Relaxed structures: Pm-3m Ba3SnO(110) on Pm-3m FeRh(110)

1 cell of Ba3SnO(110) on 3 of FeRh(110), with [001] along [1-11]; the film is strained by −4.9% and −4.9% in the plane and +3.7% along its normal. The learned potential PET-MAD placed the film on the substrate, for up to three pairs of terminations. DFT then relaxed up to 6 Å on each side of the interface, with the rest of the substrate held and the rest of the film rigid, and the same atoms of each slab alone.

The interface (9 Ba, 18 Fe, 3 O, 18 Rh and 3 Sn atoms), relaxed in r2SCAN+rVV10:
51
Lattice="2.9844 4.2205 0 -5.9687 4.2205 0 0 0 38.4" pbc="T T F"
Fe -2.984 2.11 6.979
Fe 0 2.11 6.979
Rh -4.477 4.221 6.979
Rh -1.492 4.221 6.979
Rh 1.492 4.221 6.979
Fe -2.984 6.331 6.979
Fe 0 0 9.09
Rh -1.492 2.11 9.09
Rh 1.492 2.11 9.09
Fe -2.984 4.221 9.09
Fe 0 4.221 9.09
Rh -1.492 6.331 9.09
Fe -2.984 2.11 11.2
Fe 0 2.11 11.2
Rh -4.477 4.221 11.2
Rh -1.492 4.221 11.2
Rh 1.492 4.221 11.2
Fe -2.984 6.331 11.2
Fe 0 0 13.303
Rh -1.494 2.111 13.306
Rh 1.492 2.11 13.301
Fe -2.979 4.222 13.304
Fe -0.006 4.22 13.304
Rh -1.49 6.332 13.304
Fe -0.001 2.113 15.419
Rh -4.467 4.226 15.405
Rh -1.495 4.218 15.428
Rh 1.482 4.221 15.406
Fe -2.98 6.331 15.419
Fe -0.002 6.33 15.427
Rh -1.487 2.117 17.427
Rh 1.482 2.123 17.419
Rh -1.495 6.332 17.409
Fe 0.006 0.036 17.511
Fe -2.994 4.203 17.633
Fe -0.003 4.233 17.613
Ba -3.084 6.732 20.253
Ba -0.937 2.02 20.772
O 1.099 3.865 21.715
Sn -3.587 3.952 22.227
Ba -0.453 4.896 23.613
Ba -3.616 7.155 23.799
Sn -0.493 1.768 25.807
Ba -3.47 3.88 25.805
O -1.981 5.997 25.809
Ba -3.598 7.135 27.706
Ba -0.487 4.935 27.896
Sn -3.533 3.922 29.544
O 1.244 3.716 29.942
Ba -0.716 1.931 30.309
Ba -3.015 6.722 31.362

The strained slab of Pm-3m Ba3SnO(110) alone (9 Ba, 3 O and 3 Sn atoms), relaxed in r2SCAN+rVV10:
15
Lattice="2.9844 4.2205 0 -5.9687 4.2205 0 0 0 25.6" pbc="T T F"
Ba -3.029 6.805 7.223
Ba -0.738 2.019 8.439
O 1.252 3.779 8.682
Sn -3.56 4.014 9.062
Ba -0.496 5.014 10.801
Ba -3.588 7.2 10.879
Sn -0.502 1.847 12.804
Ba -3.479 3.959 12.803
O -1.99 6.075 12.806
Ba -3.607 7.214 14.703
Ba -0.495 5.014 14.893
Sn -3.542 4.001 16.541
O 1.236 3.795 16.939
Ba -0.725 2.01 17.306
Ba -3.024 6.801 18.359
